Relaxed crystal structures

CsAgSnF6 (P312), relaxed in r2SCAN:
{"group": "P312", "cell": {"a": 6.068, "c": 6.119}, "sites": [["Cs", "1a", 0, 0, 0], ["Ag", "1d", "1/3", "2/3", 0.5], ["Sn", "1f", "2/3", "1/3", 0.5], ["F", "6l", 0.4061, 0.0589, 0.6844]]}

Hg3GaSn2F9 (P-1), relaxed in r2SCAN:
{"group": "P-1", "cell": {"a": 5.315, "b": 9.259, "c": 7.532, "alpha": 108.85, "beta": 74.29, "gamma": 69.25}, "sites": [["Ga", "1a", 0, 0, 0], ["Hg", "1f", 0.5, 0, 0.5], ["Hg", "2i", 0.16, 0.2248, 0.4152], ["Sn", "2i", 0.3237, 0.3216, -0.044], ["F", "2i", 0.1279, 0.4219, 0.2737], ["F", "2i", 0.2507, 0.1036, -0.0135], ["F", "2i", -0.2708, 0.1712, -0.0517], ["F", "2i", -0.2018, 0.147, 0.2836], ["F", "1e", 0.5, 0.5, 0]]}

Cs5Hg6Sn5F29 (P2/m), relaxed in r2SCAN:
{"group": "P2/m", "cell": {"a": 5.441, "b": 6.403, "c": 25.189, "beta": 87.89}, "sites": [["Sn", "1a", 0, 0, 0], ["Sn", "2n", -0.1199, 0.5, 0.2085], ["Sn", "2m", -0.1464, 0, 0.4235], ["Cs", "2n", 0.2996, 0.5, 0.0707], ["Cs", "2n", 0.4792, 0.5, 0.3511], ["Cs", "1f", 0, 0.5, 0.5], ["Hg", "2m", 0.6796, 0, 0.1266], ["Hg", "2m", 0.3834, 0, 0.2102], ["Hg", "2m", 0.0413, 0, 0.2843], ["F", "2m", 0.2615, 0, 0.0514], ["F", "4o", -0.1746, 0.2175, 0.0435], ["F", "2n", -0.3958, 0.5, 0.1607], ["F", "2n", 0.1459, 0.5, 0.259], ["F", "4o", 0.0431, 0.2811, 0.1639], ["F", "4o", -0.2857, 0.2803, 0.2531], ["F", "2m", -0.2708, 0, 0.3494], ["F", "4o", 0.0903, 0.2164, 0.4016], ["F", "4o", -0.3685, 0.2226, 0.446], ["F", "1c", 0, 0, 0.5]]}

Cs3Hg6Sn4F23 (C2/m), relaxed in r2SCAN:
{"group": "C2/m", "cell": {"a": 39.646, "b": 6.495, "c": 5.43, "beta": 86.53}, "sites": [["Cs", "2b", 0, 0.5, 0], ["Cs", "4i", 0.5938, 0, 0.5056], ["Sn", "4i", 0.0487, 0, 0.135], ["Sn", "4i", 0.6841, 0, 0.0966], ["Hg", "4i", 0.1372, 0, -0.0756], ["Hg", "4i", 0.1853, 0, 0.5766], ["Hg", "4i", 0.2404, 0, 0.296], ["F", "2a", 0, 0, 0], ["F", "4i", 0.0958, 0, 0.2489], ["F", "8j", 0.0623, 0.214, -0.1052], ["F", "8j", 0.0345, 0.2203, 0.3596], ["F", "4i", 0.6528, 0, -0.169], ["F", "4i", 0.7136, 0, 0.3725], ["F", "8j", 0.2144, 0.2954, -0.081], ["F", "8j", 0.1562, 0.2794, 0.2593]]}

K3Hg6Sn4F23 (C2/m), relaxed in r2SCAN:
{"group": "C2/m", "cell": {"a": 39.089, "b": 6.216, "c": 5.352, "beta": 86.31}, "sites": [["K", "2b", 0, 0.5, 0], ["K", "4i", 0.5917, 0, 0.5279], ["Sn", "4i", 0.0489, 0, 0.1245], ["Sn", "4i", 0.6795, 0, 0.1014], ["Hg", "4i", 0.1353, 0, -0.0948], ["Hg", "4i", 0.185, 0, 0.5618], ["Hg", "4i", 0.2426, 0, 0.2966], ["F", "2a", 0, 0, 0], ["F", "4i", 0.0954, 0, 0.2492], ["F", "8j", 0.062, 0.2226, -0.1257], ["F", "8j", 0.0344, 0.2385, 0.3417], ["F", "4i", 0.6485, 0, -0.1732], ["F", "4i", 0.7088, 0, 0.3856], ["F", "8j", 0.2112, 0.2873, -0.0725], ["F", "8j", 0.1503, 0.2765, 0.269]]}

Na3Hg6Sn4F23 (P1), relaxed in r2SCAN:
{"group": "P1", "cell": {"a": 5.463, "b": 6.009, "c": 19.172, "alpha": 90.44, "beta": 100.16, "gamma": 86.63}, "sites": [["Na", "1a", 0, 0, 0], ["Na", "1a", 0.2371, 0.5861, 0.5897], ["Na", "1a", 0.9699, 0.5218, 0.8381], ["Hg", "1a", 0.2135, 0.0663, 0.4242], ["Hg", "1a", 0.2787, 0.5607, 0.2787], ["Hg", "1a", 0.5601, 0.0653, 0.5334], ["Hg", "1a", 0.6411, 0.5241, 0.0423], ["Hg", "1a", 0.9023, 0.0238, 0.3072], ["Hg", "1a", 0.9763, 0.517, 0.1585], ["Sn", "1a", 0.4415, -0.0487, 0.8886], ["Sn", "1a", 0.4511, 0.0322, 0.1465], ["Sn", "1a", 0.6416, 0.059, 0.7116], ["Sn", "1a", 0.7474, 0.5519, 0.4411], ["F", "1a", 0.3055, 0.7142, 0.8276], ["F", "1a", 0.1881, 0.0756, 0.2041], ["F", "1a", 0.1426, 0.1425, 0.8962], ["F", "1a", 0.2644, 0.2425, 0.0742], ["F", "1a", 0.2619, 0.7906, 0.0971], ["F", "1a", 0.344, 0.7808, 0.9676], ["F", "1a", 0.4453, 0.3041, 0.6565], ["F", "1a", 0.4874, 0.5745, 0.5008], ["F", "1a", 0.3994, -0.1384, 0.6597], ["F", "1a", 0.5629, 0.3327, 0.3766], ["F", "1a", 0.5545, 0.7688, 0.3707], ["F", "1a", 0.4603, 0.1188, 0.7973], ["F", "1a", 0.6399, 0.8158, 0.2181], ["F", "1a", 0.6347, 0.2609, 0.2065], ["F", "1a", 0.7657, 0.7739, 0.9124], ["F", "1a", 0.6332, 0.1849, 0.9425], ["F", "1a", 0.7158, -0.0037, 0.0891], ["F", "1a", 0.8394, 0.0114, 0.6338], ["F", "1a", 0.8015, 0.8074, 0.7678], ["F", "1a", 0.9335, 0.3295, 0.5089], ["F", "1a", 0.9311, 0.7802, 0.5006], ["F", "1a", 0.8765, 0.2684, 0.7567], ["F", "1a", 1.0154, 0.5281, 0.3847]]}

Na3Hg6Sn4F23 (C2), relaxed in r2SCAN:
{"group": "C2", "cell": {"a": 37.816, "b": 5.987, "c": 5.692, "beta": 95.34}, "sites": [["Na", "2b", 0, -0.225, 0.5], ["Na", "4c", 0.1029, -0.0692, 0.5047], ["Sn", "4c", 0.0497, -0.1256, -0.0206], ["Sn", "4c", 0.179, -0.0676, -0.0973], ["Hg", "4c", 0.1274, 0.4355, 0.1198], ["Hg", "4c", 0.1838, 0.425, 0.4208], ["Hg", "4c", 0.2422, 0.4452, 0.6964], ["F", "2a", 0, 0.0191, 0], ["F", "4c", 0.0224, -0.3685, -0.1723], ["F", "4c", 0.0493, 0.0245, -0.3268], ["F", "4c", 0.0924, -0.2868, -0.1032], ["F", "4c", 0.0526, -0.2584, 0.2955], ["F", "4c", 0.0764, 0.1212, 0.1397], ["F", "4c", 0.2087, -0.0384, -0.3611], ["F", "4c", 0.1442, 0.1488, -0.2513], ["F", "4c", 0.1525, -0.3043, -0.2785], ["F", "4c", 0.2133, -0.2857, 0.0632], ["F", "4c", 0.2106, 0.1595, 0.0734], ["F", "4c", 0.1511, -0.082, 0.1768]]}

Na3Hg6Sn4F23 (P1), relaxed in r2SCAN:
{"group": "P1", "cell": {"a": 5.462, "b": 6.044, "c": 18.512, "alpha": 93.21, "beta": 96.92, "gamma": 93.1}, "sites": [["Na", "1a", 0, 0, 0], ["Na", "1a", 0.2109, 0.514, 0.1367], ["Na", "1a", 0.5885, 0.1893, 0.7261], ["Hg", "1a", 0.192, 0.6677, 0.6811], ["Hg", "1a", 0.2134, 0.1219, 0.4111], ["Hg", "1a", 0.3939, 0.0594, 0.2874], ["Hg", "1a", 0.4177, 0.6495, 0.5665], ["Hg", "1a", 0.6036, 0.0623, 0.1683], ["Hg", "1a", 0.6138, 0.588, 0.4474], ["Sn", "1a", 0.3915, 0.7046, 0.8614], ["Sn", "1a", 0.6326, 0.4559, 0.0152], ["Sn", "1a", 0.8983, 0.5803, 0.2827], ["Sn", "1a", 0.9146, 0.1364, 0.5796], ["F", "1a", 0.015, 0.7821, 0.2118], ["F", "1a", 0.0274, 0.3338, 0.2268], ["F", "1a", 0.0305, 0.9037, 0.5141], ["F", "1a", 0.0324, 0.3406, 0.5085], ["F", "1a", 0.0727, 0.657, 0.7963], ["F", "1a", 0.2216, 0.6222, 0.3424], ["F", "1a", 0.237, 0.1686, 0.6412], ["F", "1a", 0.2516, 0.9251, 0.921], ["F", "1a", 0.3215, 0.4757, 0.934], ["F", "1a", 0.364, 0.2678, 0.0527], ["F", "1a", 0.4898, 0.6952, 0.0704], ["F", "1a", 0.5082, 0.4701, 0.7995], ["F", "1a", 0.5105, 0.9244, 0.7983], ["F", "1a", 0.5757, 0.5381, 0.2218], ["F", "1a", 0.5864, 0.105, 0.5226], ["F", "1a", 0.6986, 0.7187, 0.9337], ["F", "1a", 0.7498, 0.257, 0.9435], ["F", "1a", 0.775, 0.8143, 0.3461], ["F", "1a", 0.7816, 0.3739, 0.3539], ["F", "1a", 0.7972, 0.3769, 0.6422], ["F", "1a", 0.797, 0.9318, 0.65], ["F", "1a", 0.8243, 0.2413, 0.0841], ["F", "1a", 0.9455, 0.6359, 0.0491]]}

Na3Hg6Sn4F23 (Cm), relaxed in r2SCAN:
{"group": "Cm", "cell": {"a": 38.88, "b": 6.011, "c": 5.641, "beta": 81.63}, "sites": [["Na", "2a", 0.5207, 0, 0.477], ["Na", "2a", 0.5838, 0, -0.0922], ["Na", "2a", 0.3919, 0, 0.0813], ["Sn", "2a", -0.0463, 0, -0.2692], ["Sn", "2a", 0.0436, 0, -0.0511], ["Sn", "2a", 0.6778, 0, -0.1647], ["Sn", "2a", 0.3233, 0, -0.4572], ["Hg", "2a", 0.1364, 0, -0.3894], ["Hg", "2a", 0.187, 0, 0.2617], ["Hg", "2a", 0.2453, 0, -0.0244], ["Hg", "2a", -0.1343, 0, -0.2419], ["Hg", "2a", -0.1876, 0, 0.0895], ["Hg", "2a", -0.2447, 0, 0.3904], ["F", "2a", -0.0087, 0, -0.0355], ["F", "2a", -0.0827, 0, -0.4851], ["F", "2a", 0.095, 0, -0.0653], ["F", "4b", -0.0191, 0.2323, -0.4451], ["F", "4b", -0.0733, 0.2248, -0.0701], ["F", "4b", 0.0506, 0.2408, -0.292], ["F", "4b", 0.0429, 0.2474, 0.176], ["F", "2a", 0.6398, 0, -0.3655], ["F", "2a", 0.7095, 0, 0.0762], ["F", "4b", 0.1506, 0.2598, 0.0089], ["F", "4b", 0.2084, 0.2843, -0.3658], ["F", "2a", 0.3524, 0, -0.1975], ["F", "2a", 0.2955, 0, 0.2787], ["F", "4b", -0.1457, 0.2731, -0.629], ["F", "4b", -0.2093, 0.2804, -0.2795]]}

Na3Hg6Sn4F23 (P1), relaxed in r2SCAN:
{"group": "P1", "cell": {"a": 19.678, "b": 5.992, "c": 5.648, "alpha": 89.06, "beta": 81.44, "gamma": 80.49}, "sites": [["Na", "1a", 0.0414, 0.505, 0.477], ["Na", "1a", 0.1703, 0.4175, -0.0897], ["Na", "1a", -0.2158, 0.623, 0.0749], ["Sn", "1a", -0.0921, 0.0677, -0.2725], ["Sn", "1a", 0.087, -0.023, -0.0492], ["Sn", "1a", 0.355, 0.3716, -0.1703], ["Sn", "1a", -0.3535, 0.7021, -0.4629], ["Hg", "1a", 0.2707, -0.0895, -0.3971], ["Hg", "1a", 0.3729, -0.1371, 0.2559], ["Hg", "1a", 0.4902, -0.205, -0.0291], ["Hg", "1a", -0.2681, 0.1532, -0.2483], ["Hg", "1a", -0.375, 0.2091, 0.0827], ["Hg", "1a", -0.4895, 0.2888, 0.3837], ["F", "1a", -0.0173, 0.0093, -0.0379], ["F", "1a", -0.1644, 0.1123, -0.4895], ["F", "1a", 0.1892, -0.0259, -0.0669], ["F", "1a", -0.0443, 0.3042, -0.4185], ["F", "1a", -0.0315, -0.1653, -0.4729], ["F", "1a", -0.1515, 0.295, -0.0533], ["F", "1a", -0.1415, -0.1576, -0.0979], ["F", "1a", 0.0948, 0.2247, -0.2827], ["F", "1a", 0.1075, -0.2632, -0.2961], ["F", "1a", 0.0773, 0.2148, 0.1915], ["F", "1a", 0.094, -0.2838, 0.1669], ["F", "1a", 0.2798, 0.4117, -0.3737], ["F", "1a", 0.418, 0.3342, 0.0714], ["F", "1a", 0.2956, 0.1792, 0.0177], ["F", "1a", 0.3039, -0.348, -0.011], ["F", "1a", 0.4142, 0.116, -0.3623], ["F", "1a", 0.4185, -0.4522, -0.3781], ["F", "1a", -0.2953, 0.6648, -0.2035], ["F", "1a", -0.4091, 0.7395, 0.2734], ["F", "1a", -0.2929, 0.4396, 0.367], ["F", "1a", -0.2898, -0.1073, 0.3634], ["F", "1a", -0.4201, 0.5202, -0.2828], ["F", "1a", -0.4177, -0.0409, -0.2873]]}
